Relaxed structures from a DFT study of these cases, among others:
- the reaction AlI* + F* + HI(g) → AlI2* + HF(g) at a top Al atom (originally bonded to 3 F and 3 O) on fluorinated α-Al2O3(0001), with 10.2 F per nm²
- the reaction AlI2* + F* → Al vacancy + AlFI2(g) at a top Al atom (originally bonded to 3 F and 3 O) on fluorinated α-Al2O3(0001), with 10.2 F per nm²
- the reaction Al* + 3 F* → Al vacancy + AlF3(g) at a top Al atom (originally bonded to 3 F and 3 O) on fluorinated α-Al2O3(0001), with 10.2 F per nm²
- the reaction Al* + 3 F* + 2 HI(g) → Al vacancy + AlFI2(g) + 2 HF(g) at a top Al atom (originally bonded to 3 F and 3 O) on fluorinated α-Al2O3(0001), with 10.2 F per nm²
- gaseous AlFI2
- the reaction AlI* + F* + SiI4(g) → AlI2* + SiFI3(g) at a top Al atom (originally bonded to 3 F and 3 O) on fluorinated α-Al2O3(0001), with 10.2 F per nm²
- the reaction Al* + 3 F* + 2 SiI4(g) → Al vacancy + AlFI2(g) + 2 SiFI3(g) at a top Al atom (originally bonded to 3 F and 3 O) on fluorinated α-Al2O3(0001), with 10.2 F per nm²
- a top Al atom (originally bonded to 3 F and 3 O) carrying 1 I (the surface has 1 F fewer) on fluorinated α-Al2O3(0001), with 10.2 F per nm²

They can include metastable forms and reference structures, such as a clean host or a free molecule. Learned potentials proposed many of the starting structures, and made any amorphous part.

A slab (Al56F26I2O70), relaxed in r2SCAN+rVV10 with the first 42 atoms held:
154
Lattice="12.5758 0 0 -6.2879 10.891 0 0 0 30" pbc="T T F"
F 8.126 1.446 6.001
F 3.639 3.002 6.001
F -0.848 4.56 6
F 7.23 6.113 6.001
F 2.74 7.672 6
F -1.755 9.225 6
F 6.331 10.783 6
Al 0.031 0.167 7.603
Al 8.114 1.724 7.604
Al 3.624 3.28 7.603
Al -0.867 4.836 7.604
Al 7.217 6.391 7.604
Al 2.726 7.947 7.604
Al -1.766 9.503 7.603
F 8.436 0.029 8.319
F 3.944 1.584 8.319
F -0.547 3.14 8.318
F 7.538 4.697 8.318
F 3.046 6.253 8.318
F -1.445 7.808 8.318
F 6.639 9.364 8.318
O 11.106 0.622 8.385
O 1.325 1.072 8.357
O 6.614 2.178 8.385
O 9.409 2.628 8.357
O 2.123 3.734 8.385
O 4.918 4.184 8.357
O -2.368 5.29 8.385
O 0.427 5.74 8.357
O 5.716 6.846 8.385
O -4.065 7.295 8.357
O 1.225 8.402 8.385
O 4.02 8.852 8.357
O -3.267 9.957 8.384
O -0.472 10.407 8.357
Al 5.508 1.033 9.221
Al 1.017 2.589 9.221
Al 9.102 4.145 9.221
Al 4.61 5.701 9.221
Al 0.118 7.257 9.221
Al -4.372 8.813 9.221
Al 3.712 10.369 9.221
Al 2.662 0.469 9.544
Al 10.749 2.027 9.538
Al 6.256 3.583 9.54
Al 1.764 5.139 9.542
Al -2.728 6.692 9.546
Al 5.358 8.247 9.541
Al 0.863 9.802 9.546
O 4.293 0.105 10.477
O 6.811 0.522 10.491
O 9.613 0.9 10.459
O -0.202 1.663 10.464
O 2.321 2.08 10.481
O 5.118 2.455 10.459
O 7.883 3.225 10.46
O 10.407 3.639 10.482
O 0.625 4.011 10.462
O 3.388 4.781 10.461
O 5.915 5.194 10.483
O 8.71 5.568 10.466
O -1.106 6.341 10.478
O 1.42 6.753 10.492
O 4.22 7.123 10.465
O 6.985 7.888 10.468
O -3.062 8.301 10.501
O -0.276 8.68 10.482
O 2.489 9.443 10.469
O 5.017 9.859 10.486
O -4.761 10.231 10.468
Al 0.017 0.008 11.294
Al 8.103 1.573 11.283
Al 3.607 3.124 11.286
Al -0.885 4.678 11.29
Al 7.199 6.231 11.298
Al 2.713 7.787 11.3
Al -1.783 9.346 11.313
Al 5.378 1.037 11.822
Al 0.881 2.584 11.814
Al 8.964 4.148 11.82
Al 4.473 5.7 11.818
Al -0.019 7.249 11.844
Al -4.511 8.799 11.828
Al 3.59 10.361 11.809
O 8.374 0.159 12.626
O 11.154 0.507 12.623
O 1.098 0.925 12.639
O 3.858 1.698 12.624
O 6.671 2.078 12.607
O 9.189 2.489 12.638
O -0.634 3.239 12.638
O 2.171 3.624 12.613
O 4.69 4.048 12.63
O 7.45 4.807 12.648
O -2.325 5.182 12.626
O 0.199 5.584 12.643
O 2.955 6.365 12.646
O 5.757 6.739 12.624
O 1.252 8.3 12.649
O 3.785 8.708 12.643
O -3.224 9.851 12.63
O 8.289 7.148 12.655
O -1.497 7.932 12.738
O 6.554 9.468 12.656
O -0.69 10.255 12.685
Al 0.975 9.949 13.526
Al 2.718 0.592 13.558
Al 10.812 2.111 13.574
Al 6.307 3.681 13.581
Al 1.832 5.22 13.566
Al -2.65 6.778 13.627
Al 5.399 8.342 13.58
Al 7.973 1.591 13.875
Al 3.48 3.115 13.878
Al -1.029 4.641 13.872
Al 7.063 6.23 13.887
Al 2.532 7.767 13.911
Al -1.973 9.355 13.926
Al 6.165 10.886 13.892
O 4.048 0.011 14.742
O 6.863 0.441 14.7
O 2.358 1.985 14.709
F 5.066 2.569 14.705
O 10.442 3.507 14.726
O 5.952 5.092 14.73
O 1.464 6.597 14.739
O -3.073 8.197 14.733
O 2.256 9.315 14.732
O 5.045 9.753 14.735
F 9.528 1.011 14.793
O -0.426 1.513 14.753
O 7.663 3.092 14.753
F 0.55 4.083 14.778
O 3.175 4.622 14.753
F 8.63 5.679 14.806
O -1.33 6.126 14.782
F 4.121 7.237 14.798
O 6.735 7.738 14.766
F -4.858 10.342 14.818
Al 5.372 0.856 15.549
Al 0.868 2.41 15.526
Al 8.957 3.984 15.519
Al 4.453 5.534 15.519
Al -4.564 8.649 15.53
Al 3.544 10.21 15.507
Al 0.047 6.58 15.802
I -0.47 8.892 16.685
F 0.883 2.523 17.146
F 8.931 4.26 17.123
F 0.233 5.548 17.066
F 4.435 5.85 17.116
F -4.558 8.9 17.139
F 3.484 10.464 17.114
I 5.268 1.729 17.841

A slab (Al56F26I2O70), relaxed in r2SCAN+rVV10 with the first 42 atoms held:
154
Lattice="12.5758 0 0 -6.2879 10.891 0 0 0 30" pbc="T T F"
F 8.126 1.446 6.001
F 3.639 3.002 6.001
F -0.848 4.56 6
F 7.23 6.113 6.001
F 2.74 7.672 6
F -1.755 9.225 6
F 6.331 10.783 6
Al 0.031 0.167 7.603
Al 8.114 1.724 7.604
Al 3.624 3.28 7.603
Al -0.867 4.836 7.604
Al 7.217 6.391 7.604
Al 2.726 7.947 7.604
Al -1.766 9.503 7.603
F 8.436 0.029 8.319
F 3.944 1.584 8.319
F -0.547 3.14 8.318
F 7.538 4.697 8.318
F 3.046 6.253 8.318
F -1.445 7.808 8.318
F 6.639 9.364 8.318
O 11.106 0.622 8.385
O 1.325 1.072 8.357
O 6.614 2.178 8.385
O 9.409 2.628 8.357
O 2.123 3.734 8.385
O 4.918 4.184 8.357
O -2.368 5.29 8.385
O 0.427 5.74 8.357
O 5.716 6.846 8.385
O -4.065 7.295 8.357
O 1.225 8.402 8.385
O 4.02 8.852 8.357
O -3.267 9.957 8.384
O -0.472 10.407 8.357
Al 5.508 1.033 9.221
Al 1.017 2.589 9.221
Al 9.102 4.145 9.221
Al 4.61 5.701 9.221
Al 0.118 7.257 9.221
Al -4.372 8.813 9.221
Al 3.712 10.369 9.221
Al 2.661 0.469 9.547
Al 10.747 2.023 9.541
Al 6.251 3.578 9.547
Al 1.764 5.137 9.544
Al -2.725 6.695 9.537
Al 5.358 8.252 9.539
Al 0.866 9.806 9.543
O 4.284 0.116 10.481
O 6.809 0.529 10.493
O 9.608 0.899 10.466
O -0.201 1.664 10.467
O 2.328 2.077 10.501
O 5.112 2.456 10.483
O 7.878 3.219 10.468
O 10.407 3.635 10.483
O 0.629 4.007 10.465
O 3.395 4.773 10.476
O 5.913 5.19 10.49
O 8.715 5.568 10.455
O -1.1 6.332 10.462
O 1.423 6.748 10.481
O 4.221 7.123 10.458
O 6.986 7.894 10.459
O -3.067 8.308 10.484
O -0.273 8.679 10.462
O 2.491 9.448 10.463
O 5.017 9.862 10.484
O -4.763 10.235 10.467
Al 0.012 0.007 11.299
Al 8.101 1.563 11.302
Al 3.604 3.124 11.318
Al -0.882 4.675 11.29
Al 7.206 6.241 11.278
Al 2.71 7.791 11.286
Al -1.782 9.344 11.293
Al 5.368 1.025 11.848
Al 0.88 2.573 11.827
Al 8.978 4.136 11.806
Al 4.482 5.705 11.819
Al -0.016 7.252 11.814
Al -4.508 8.819 11.821
Al 3.573 10.367 11.819
O 11.145 0.514 12.625
O 9.173 2.483 12.64
O 2.168 3.624 12.626
O 7.476 4.828 12.619
O -2.32 5.174 12.615
O 0.199 5.59 12.633
O 2.965 6.371 12.623
O 5.77 6.751 12.607
O 8.292 7.159 12.635
O -1.531 7.908 12.638
O 1.273 8.294 12.612
O 3.793 8.715 12.637
O 6.553 9.475 12.65
O -3.221 9.851 12.634
O 8.342 0.141 12.65
O 1.101 0.922 12.655
O 3.893 1.705 12.744
O 6.64 2.075 12.651
O -0.634 3.242 12.652
O 4.7 4.033 12.681
O -0.698 10.25 12.651
Al 6.363 3.728 13.525
Al 1.817 5.26 13.544
Al 2.74 0.554 13.635
Al 10.786 2.118 13.575
Al -2.661 6.778 13.567
Al 5.411 8.353 13.582
Al 0.933 9.887 13.568
Al 12.453 0.008 13.889
Al 7.915 1.543 13.916
Al 3.421 3.129 13.938
Al -1.025 4.657 13.885
Al 7.081 6.265 13.866
Al 2.582 7.784 13.878
Al -1.923 9.307 13.88
O 6.843 0.37 14.749
O 2.306 1.971 14.73
O 7.647 3.093 14.731
O 10.432 3.527 14.73
O 3.131 4.689 14.725
O 5.974 5.12 14.684
O -1.333 6.174 14.741
O 1.458 6.653 14.695
O -3.032 8.171 14.724
O 5.053 9.761 14.732
F 9.504 1.015 14.8
O -0.458 1.515 14.765
F 0.524 4.119 14.816
F 8.631 5.68 14.783
F 4.156 7.241 14.751
O 6.764 7.761 14.753
F -0.35 8.724 14.8
O 2.275 9.292 14.754
F -4.843 10.344 14.814
O -2.218 10.791 14.801
Al 0.818 2.429 15.529
Al 8.934 3.992 15.505
Al 4.471 5.524 15.497
Al -0.029 7.032 15.531
Al -4.515 8.644 15.523
Al 3.552 10.211 15.516
Al 5.437 0.372 15.837
I 4.891 2.745 16.589
F 0.83 2.666 17.139
F 8.869 4.266 17.108
F 4.45 5.988 17.063
F -4.532 8.892 17.131
F 3.532 10.518 17.115
F 0.033 6.899 17.152
I -0.58 10.016 17.946

A slab (Al56F26I2O70), relaxed in r2SCAN+rVV10 with the first 42 atoms held:
154
Lattice="12.5758 0 0 -6.2879 10.891 0 0 0 30" pbc="T T F"
F 8.126 1.446 6.001
F 3.639 3.002 6.001
F -0.848 4.56 6
F 7.23 6.113 6.001
F 2.74 7.672 6
F -1.755 9.225 6
F 6.331 10.783 6
Al 0.031 0.167 7.603
Al 8.114 1.724 7.604
Al 3.624 3.28 7.603
Al -0.867 4.836 7.604
Al 7.217 6.391 7.604
Al 2.726 7.947 7.604
Al -1.766 9.503 7.603
F 8.436 0.029 8.319
F 3.944 1.584 8.319
F -0.547 3.14 8.318
F 7.538 4.697 8.318
F 3.046 6.253 8.318
F -1.445 7.808 8.318
F 6.639 9.364 8.318
O 11.106 0.622 8.385
O 1.325 1.072 8.357
O 6.614 2.178 8.385
O 9.409 2.628 8.357
O 2.123 3.734 8.385
O 4.918 4.184 8.357
O -2.368 5.29 8.385
O 0.427 5.74 8.357
O 5.716 6.846 8.385
O -4.065 7.295 8.357
O 1.225 8.402 8.385
O 4.02 8.852 8.357
O -3.267 9.957 8.384
O -0.472 10.407 8.357
Al 5.508 1.033 9.221
Al 1.017 2.589 9.221
Al 9.102 4.145 9.221
Al 4.61 5.701 9.221
Al 0.118 7.257 9.221
Al -4.372 8.813 9.221
Al 3.712 10.369 9.221
Al 2.665 0.464 9.546
Al 10.735 2.023 9.546
Al 6.268 3.585 9.539
Al 1.767 5.143 9.542
Al -2.73 6.697 9.544
Al 5.353 8.244 9.546
Al 0.867 9.806 9.544
O 4.282 0.12 10.453
O 6.82 0.527 10.48
O 9.611 0.896 10.473
O -0.195 1.654 10.48
O 2.318 2.104 10.508
O 5.139 2.453 10.457
O 7.893 3.22 10.466
O 10.431 3.63 10.502
O 0.618 4.01 10.48
O 3.367 4.755 10.485
O 5.914 5.194 10.479
O 8.716 5.565 10.469
O -1.104 6.337 10.459
O 1.422 6.738 10.481
O 4.209 7.112 10.465
O 6.984 7.901 10.468
O -3.075 8.322 10.482
O -0.269 8.677 10.456
O 2.494 9.444 10.464
O 5.012 9.85 10.482
O -4.771 10.265 10.497
Al 8.097 1.561 11.321
Al 3.67 3.101 11.297
Al -0.896 4.716 11.308
Al 7.198 6.233 11.298
Al 2.696 7.787 11.305
Al -1.773 9.354 11.286
Al 6.26 10.878 11.315
Al 0.892 2.595 11.713
Al 5.397 1.024 11.83
Al 8.953 4.131 11.835
Al 4.464 5.706 11.825
Al -0.014 7.258 11.833
Al -4.492 8.819 11.835
Al 3.555 10.352 11.832
O 11.155 0.488 12.626
O 3.882 1.699 12.634
O 6.678 2.063 12.626
O 9.191 2.476 12.647
O 4.658 4.06 12.615
O -2.307 5.156 12.626
O 5.765 6.743 12.616
O 8.292 7.149 12.638
O -1.554 7.906 12.599
O 1.3 8.284 12.592
O 3.805 8.699 12.644
O -3.212 9.869 12.648
O -0.696 10.271 12.605
O 8.343 0.13 12.667
O 7.446 4.799 12.654
O 0.191 5.59 12.653
O 2.952 6.351 12.659
O 6.568 9.502 12.664
O 1.119 1.049 12.791
O -0.549 3.179 12.769
O 2.035 3.562 12.812
Al 10.741 2.091 13.62
Al 6.308 3.667 13.638
Al 1.827 5.274 13.649
Al -2.652 6.795 13.587
Al 5.41 8.331 13.588
Al 0.911 9.869 13.592
Al 2.867 0.55 13.67
Al 7.905 1.533 13.936
Al 3.579 3.128 13.949
Al -1.041 4.701 13.937
Al 7.078 6.234 13.883
Al 2.563 7.78 13.905
Al -1.876 9.298 13.875
Al 6.15 10.851 13.943
Al 0.899 2.464 14.298
F -0.281 8.789 14.55
F 5.126 2.7 14.67
O 10.436 3.537 14.743
O 5.975 5.124 14.74
O 6.774 7.757 14.746
O -3.025 8.193 14.713
O 6.868 0.363 14.791
F 9.532 1.006 14.805
O -0.464 1.499 14.768
O 2.479 1.956 14.778
O 7.689 3.078 14.766
F 0.547 4.144 14.832
O 3.192 4.66 14.773
F 8.642 5.685 14.79
O -1.323 6.224 14.768
O 1.453 6.671 14.765
F 4.155 7.236 14.789
O 2.291 9.295 14.754
O 5.049 9.728 14.761
F -4.832 10.34 14.827
O -2.141 10.778 14.828
Al 8.946 3.998 15.539
Al 4.484 5.544 15.549
Al -4.506 8.646 15.519
Al 3.55 10.194 15.536
Al 0 6.854 15.809
Al 5.498 0.303 15.923
F 0.166 5.738 17.02
F 8.915 4.323 17.134
F 4.472 5.898 17.139
F -4.517 8.869 17.132
F 3.519 10.481 17.138
I -0.42 8.934 17.465
I 5.28 1.956 17.762

A slab (Al56F26I2O70), relaxed in r2SCAN+rVV10 with the first 42 atoms held:
154
Lattice="12.5758 0 0 -6.2879 10.891 0 0 0 30" pbc="T T F"
F 8.126 1.446 6.001
F 3.639 3.002 6.001
F -0.848 4.56 6
F 7.23 6.113 6.001
F 2.74 7.672 6
F -1.755 9.225 6
F 6.331 10.783 6
Al 0.031 0.167 7.603
Al 8.114 1.724 7.604
Al 3.624 3.28 7.603
Al -0.867 4.836 7.604
Al 7.217 6.391 7.604
Al 2.726 7.947 7.604
Al -1.766 9.503 7.603
F 8.436 0.029 8.319
F 3.944 1.584 8.319
F -0.547 3.14 8.318
F 7.538 4.697 8.318
F 3.046 6.253 8.318
F -1.445 7.808 8.318
F 6.639 9.364 8.318
O 11.106 0.622 8.385
O 1.325 1.072 8.357
O 6.614 2.178 8.385
O 9.409 2.628 8.357
O 2.123 3.734 8.385
O 4.918 4.184 8.357
O -2.368 5.29 8.385
O 0.427 5.74 8.357
O 5.716 6.846 8.385
O -4.065 7.295 8.357
O 1.225 8.402 8.385
O 4.02 8.852 8.357
O -3.267 9.957 8.384
O -0.472 10.407 8.357
Al 5.508 1.033 9.221
Al 1.017 2.589 9.221
Al 9.102 4.145 9.221
Al 4.61 5.701 9.221
Al 0.118 7.257 9.221
Al -4.372 8.813 9.221
Al 3.712 10.369 9.221
Al 2.668 0.476 9.544
Al 10.751 2.028 9.538
Al 6.245 3.58 9.55
Al 1.771 5.134 9.544
Al -2.729 6.694 9.537
Al 5.359 8.248 9.541
Al 0.868 9.807 9.538
O 4.298 0.106 10.47
O 6.818 0.517 10.488
O 9.613 0.907 10.475
O -0.205 1.669 10.462
O 2.323 2.082 10.491
O 5.12 2.45 10.48
O 7.876 3.23 10.465
O 10.407 3.647 10.487
O 0.629 4.011 10.47
O 3.387 4.779 10.464
O 5.92 5.194 10.479
O 8.711 5.572 10.477
O -1.111 6.336 10.461
O 1.423 6.754 10.479
O 4.222 7.124 10.464
O 6.99 7.888 10.468
O -3.066 8.302 10.487
O -0.268 8.685 10.468
O 2.497 9.444 10.464
O 5.019 9.866 10.487
O -4.752 10.238 10.467
Al 0.031 0.017 11.291
Al 8.079 1.572 11.291
Al 3.604 3.121 11.34
Al -0.879 4.682 11.283
Al 7.184 6.231 11.302
Al 2.715 7.778 11.293
Al -1.783 9.35 11.284
Al 0.903 2.6 11.835
Al 8.944 4.176 11.81
Al 4.463 5.687 11.824
Al 0.001 7.25 11.802
Al -4.49 8.803 11.82
Al 3.595 10.353 11.799
Al 5.369 1.045 11.855
O 11.183 0.505 12.63
O 6.694 2.035 12.65
O 9.179 2.526 12.616
O 2.194 3.604 12.648
O 4.699 4.055 12.62
O 0.193 5.608 12.603
O 5.767 6.735 12.611
O -1.498 7.923 12.64
O 1.285 8.295 12.612
O 3.801 8.704 12.636
O 6.57 9.474 12.62
O -3.19 9.847 12.612
O 8.394 0.141 12.655
O 1.07 0.96 12.659
O 3.854 1.665 12.669
O -0.637 3.222 12.655
O 7.456 4.804 12.692
O -2.335 5.154 12.69
O 2.956 6.358 12.657
O 8.31 7.136 12.659
O -0.673 10.281 12.698
Al 10.745 2.082 13.425
Al 0.959 9.88 13.524
Al 2.671 0.54 13.582
Al 6.247 3.652 13.638
Al 1.823 5.199 13.643
Al -2.628 6.816 13.57
Al 5.439 8.34 13.551
Al 8.049 1.578 13.903
Al -0.917 4.684 13.879
Al 7.066 6.244 13.893
Al 2.598 7.774 13.886
Al -1.876 9.331 13.877
Al 6.222 10.853 13.91
Al 3.505 3.085 13.974
F 6.997 0.383 14.706
F 5.084 2.727 14.722
F 0.601 4.273 14.674
O 1.473 6.687 14.737
O 6.784 7.782 14.713
O -3.006 8.224 14.713
O 2.27 9.315 14.749
O 5.05 9.731 14.687
F -2.237 10.802 14.729
O 9.66 1.173 14.832
O 2.458 1.923 14.799
O 7.647 3.08 14.757
O 10.554 3.485 14.787
O 3.193 4.654 14.772
O 5.988 5.135 14.767
O -1.326 6.19 14.764
F 4.15 7.243 14.807
F -0.332 8.823 14.808
O -4.821 10.497 14.852
F 8.633 5.639 14.998
O -0.387 1.417 15.051
Al 3.558 10.321 15.344
Al 8.938 3.962 15.407
Al 4.472 5.55 15.524
Al -0.028 7.102 15.516
Al -4.531 8.783 15.459
Al 1.279 1.278 15.89
Al 10.891 2.163 16.158
F 9.375 3.187 16.885
F 4.455 5.827 17.137
F -0.056 7.373 17.126
F -4.529 8.615 17.09
F 1.593 0.625 17.365
I 0.015 3.371 17.672
I 10.254 0.004 17.8

A slab (Al56F26I2O70), relaxed in r2SCAN+rVV10 with the first 42 atoms held:
154
Lattice="12.5758 0 0 -6.2879 10.891 0 0 0 30" pbc="T T F"
F 8.126 1.446 6.001
F 3.639 3.002 6.001
F -0.848 4.56 6
F 7.23 6.113 6.001
F 2.74 7.672 6
F -1.755 9.225 6
F 6.331 10.783 6
Al 0.031 0.167 7.603
Al 8.114 1.724 7.604
Al 3.624 3.28 7.603
Al -0.867 4.836 7.604
Al 7.217 6.391 7.604
Al 2.726 7.947 7.604
Al -1.766 9.503 7.603
F 8.436 0.029 8.319
F 3.944 1.584 8.319
F -0.547 3.14 8.318
F 7.538 4.697 8.318
F 3.046 6.253 8.318
F -1.445 7.808 8.318
F 6.639 9.364 8.318
O 11.106 0.622 8.385
O 1.325 1.072 8.357
O 6.614 2.178 8.385
O 9.409 2.628 8.357
O 2.123 3.734 8.385
O 4.918 4.184 8.357
O -2.368 5.29 8.385
O 0.427 5.74 8.357
O 5.716 6.846 8.385
O -4.065 7.295 8.357
O 1.225 8.402 8.385
O 4.02 8.852 8.357
O -3.267 9.957 8.384
O -0.472 10.407 8.357
Al 5.508 1.033 9.221
Al 1.017 2.589 9.221
Al 9.102 4.145 9.221
Al 4.61 5.701 9.221
Al 0.118 7.257 9.221
Al -4.372 8.813 9.221
Al 3.712 10.369 9.221
Al 2.67 0.477 9.543
Al 10.749 2.029 9.537
Al 1.769 5.134 9.546
Al -2.728 6.694 9.538
Al 5.359 8.246 9.537
Al 0.867 9.808 9.539
Al 6.247 3.579 9.552
O 4.299 0.111 10.472
O 6.818 0.519 10.494
O 9.609 0.905 10.47
O -0.207 1.674 10.456
O 2.325 2.086 10.489
O 5.123 2.451 10.487
O 7.88 3.226 10.472
O 10.408 3.647 10.491
O 0.628 4.013 10.475
O 3.386 4.778 10.466
O 5.92 5.193 10.476
O 8.716 5.569 10.477
O -1.112 6.336 10.468
O 1.419 6.753 10.483
O 4.22 7.122 10.463
O 6.991 7.886 10.46
O -3.063 8.304 10.486
O -0.27 8.686 10.472
O 2.494 9.443 10.465
O 5.019 9.86 10.475
O -4.751 10.237 10.457
Al 0.027 0.017 11.267
Al 8.084 1.57 11.301
Al 3.603 3.123 11.343
Al -0.88 4.682 11.293
Al 7.188 6.23 11.293
Al 2.712 7.775 11.292
Al -1.784 9.355 11.287
Al 0.904 2.601 11.834
Al 8.95 4.17 11.818
Al 4.459 5.686 11.823
Al -0.004 7.253 11.809
Al -4.484 8.804 11.811
Al 3.59 10.347 11.79
Al 5.371 1.053 11.864
O 11.181 0.486 12.589
O 1.077 0.951 12.628
O 9.203 2.522 12.636
O 4.699 4.058 12.625
O 0.192 5.609 12.619
O 5.763 6.735 12.605
O 8.308 7.145 12.644
O -1.502 7.928 12.649
O 1.279 8.302 12.62
O 3.794 8.699 12.631
O 6.57 9.461 12.598
O -3.191 9.854 12.612
O 8.401 0.145 12.664
O 3.853 1.671 12.68
O 6.705 2.043 12.666
O -0.636 3.23 12.67
O 2.188 3.612 12.653
O 7.453 4.806 12.681
O -2.334 5.15 12.704
O 2.952 6.357 12.66
O -0.673 10.29 12.707
Al 10.786 2.047 13.434
Al 5.435 8.334 13.534
Al 0.961 9.893 13.53
Al 2.655 0.552 13.6
Al 6.258 3.66 13.643
Al -2.644 6.822 13.582
Al 1.817 5.201 13.653
Al 8.071 1.599 13.922
Al -0.924 4.688 13.896
Al 7.067 6.258 13.876
Al 2.594 7.776 13.885
Al -1.884 9.345 13.878
Al 6.236 10.824 13.858
Al 3.507 3.093 13.975
F 7.008 0.399 14.714
F 5.089 2.739 14.729
F 0.584 4.287 14.729
O 1.47 6.694 14.741
O 6.781 7.793 14.703
O -3.013 8.243 14.717
O 5.05 9.727 14.656
F -2.249 10.82 14.731
O 2.421 1.958 14.792
O 7.684 3.11 14.773
O 3.194 4.661 14.777
O 5.999 5.144 14.765
O -1.332 6.199 14.773
F 4.148 7.245 14.808
F -0.337 8.837 14.821
O 2.27 9.316 14.761
O -4.84 10.516 14.846
O 9.656 1.167 14.866
O -0.424 1.421 14.851
O 10.553 3.489 14.871
F 8.644 5.713 14.886
Al 3.572 10.315 15.33
Al 8.931 4.061 15.445
Al 4.481 5.555 15.52
Al -0.033 7.118 15.51
Al -4.544 8.81 15.452
Al 1.184 1.401 15.874
Al 11.011 2.126 16.101
F -0.04 2.627 16.83
F 4.472 5.824 17.135
F -0.057 7.341 17.13
F -4.547 8.643 17.087
F 1.6 0.76 17.332
I 4.244 10.854 17.758
I 9.42 3.784 17.88

A slab (Al56F26I2O70), relaxed in r2SCAN+rVV10 with the first 42 atoms held:
154
Lattice="12.5758 0 0 -6.2879 10.891 0 0 0 30" pbc="T T F"
F 8.126 1.446 6.001
F 3.639 3.002 6.001
F -0.848 4.56 6
F 7.23 6.113 6.001
F 2.74 7.672 6
F -1.755 9.225 6
F 6.331 10.783 6
Al 0.031 0.167 7.603
Al 8.114 1.724 7.604
Al 3.624 3.28 7.603
Al -0.867 4.836 7.604
Al 7.217 6.391 7.604
Al 2.726 7.947 7.604
Al -1.766 9.503 7.603
F 8.436 0.029 8.319
F 3.944 1.584 8.319
F -0.547 3.14 8.318
F 7.538 4.697 8.318
F 3.046 6.253 8.318
F -1.445 7.808 8.318
F 6.639 9.364 8.318
O 11.106 0.622 8.385
O 1.325 1.072 8.357
O 6.614 2.178 8.385
O 9.409 2.628 8.357
O 2.123 3.734 8.385
O 4.918 4.184 8.357
O -2.368 5.29 8.385
O 0.427 5.74 8.357
O 5.716 6.846 8.385
O -4.065 7.295 8.357
O 1.225 8.402 8.385
O 4.02 8.852 8.357
O -3.267 9.957 8.384
O -0.472 10.407 8.357
Al 5.508 1.033 9.221
Al 1.017 2.589 9.221
Al 9.102 4.145 9.221
Al 4.61 5.701 9.221
Al 0.118 7.257 9.221
Al -4.372 8.813 9.221
Al 3.712 10.369 9.221
Al 2.67 0.473 9.545
Al 10.747 2.027 9.539
Al 1.767 5.135 9.544
Al -2.73 6.696 9.539
Al 5.363 8.25 9.536
Al 0.865 9.808 9.542
Al 6.251 3.581 9.55
O 4.302 0.112 10.472
O 6.817 0.519 10.494
O 9.612 0.906 10.476
O -0.204 1.672 10.469
O 2.323 2.086 10.489
O 5.123 2.452 10.484
O 7.878 3.222 10.467
O 10.41 3.638 10.487
O 0.621 4.012 10.478
O 3.386 4.777 10.462
O 5.917 5.199 10.475
O 8.714 5.568 10.47
O -1.104 6.332 10.47
O 1.42 6.746 10.488
O 4.222 7.126 10.458
O 6.99 7.894 10.451
O -3.058 8.305 10.476
O -0.269 8.682 10.474
O 2.495 9.444 10.464
O 5.015 9.867 10.481
O -4.751 10.246 10.466
Al 0.025 0.011 11.3
Al 8.081 1.566 11.304
Al 3.608 3.119 11.317
Al -0.897 4.683 11.296
Al 7.194 6.243 11.297
Al 2.716 7.784 11.282
Al -1.786 9.349 11.292
Al 0.895 2.598 11.814
Al 8.933 4.174 11.819
Al 4.492 5.69 11.809
Al -0.012 7.241 11.818
Al -4.481 8.815 11.816
Al 3.6 10.355 11.799
Al 5.368 1.044 11.869
O 11.191 0.499 12.621
O 9.185 2.525 12.63
O 2.178 3.613 12.643
O 4.698 4.053 12.619
O 7.43 4.806 12.646
O 0.204 5.576 12.649
O 2.977 6.362 12.636
O 5.77 6.746 12.605
O 8.304 7.161 12.621
O 1.284 8.284 12.615
O 3.801 8.705 12.642
O 6.568 9.481 12.588
O -3.169 9.847 12.602
O 8.398 0.142 12.659
O 1.075 0.989 12.673
O 3.848 1.664 12.686
O 6.698 2.041 12.671
O -0.641 3.225 12.7
O -2.315 5.15 12.655
O -1.503 7.905 12.661
O -0.665 10.278 12.704
Al 10.743 2.059 13.425
Al 5.466 8.351 13.532
Al 0.963 9.888 13.517
Al 1.859 5.225 13.555
Al -2.676 6.797 13.615
Al 2.65 0.521 13.658
Al 6.296 3.67 13.66
Al 8.049 1.618 13.935
Al 3.574 3.103 13.913
Al -1.021 4.667 13.901
Al 7.092 6.251 13.886
Al 2.6 7.762 13.876
Al -1.884 9.327 13.879
Al 6.284 10.857 13.931
F 7.014 0.386 14.715
F 5.104 2.742 14.732
O 5.983 5.15 14.75
F 8.697 5.697 14.669
O 1.473 6.639 14.711
O 6.786 7.783 14.712
O -2.992 8.226 14.738
O 5.076 9.747 14.671
F -2.217 10.821 14.73
O 9.653 1.106 14.819
O 2.458 2.004 14.802
O 7.694 3.126 14.79
F 0.58 4.107 14.791
O 3.172 4.644 14.751
O -1.301 6.178 14.779
F 4.134 7.241 14.819
F -0.328 8.822 14.823
O 2.251 9.281 14.754
O -4.778 10.44 14.752
O -0.455 1.556 14.921
O 10.489 3.523 14.923
Al 3.56 10.254 15.318
Al -4.532 8.813 15.444
Al 0.981 2.467 15.481
Al 4.469 5.546 15.509
Al -0.015 7.117 15.493
Al 8.827 4.065 15.741
Al 10.704 2.028 16.091
F 9.364 2.75 16.943
F 8.488 5.075 17.002
F 4.356 5.76 17.128
F 0.036 7.31 17.117
F -4.565 8.874 17.09
I 0.187 3.003 17.815
I 4.103 10.691 17.764
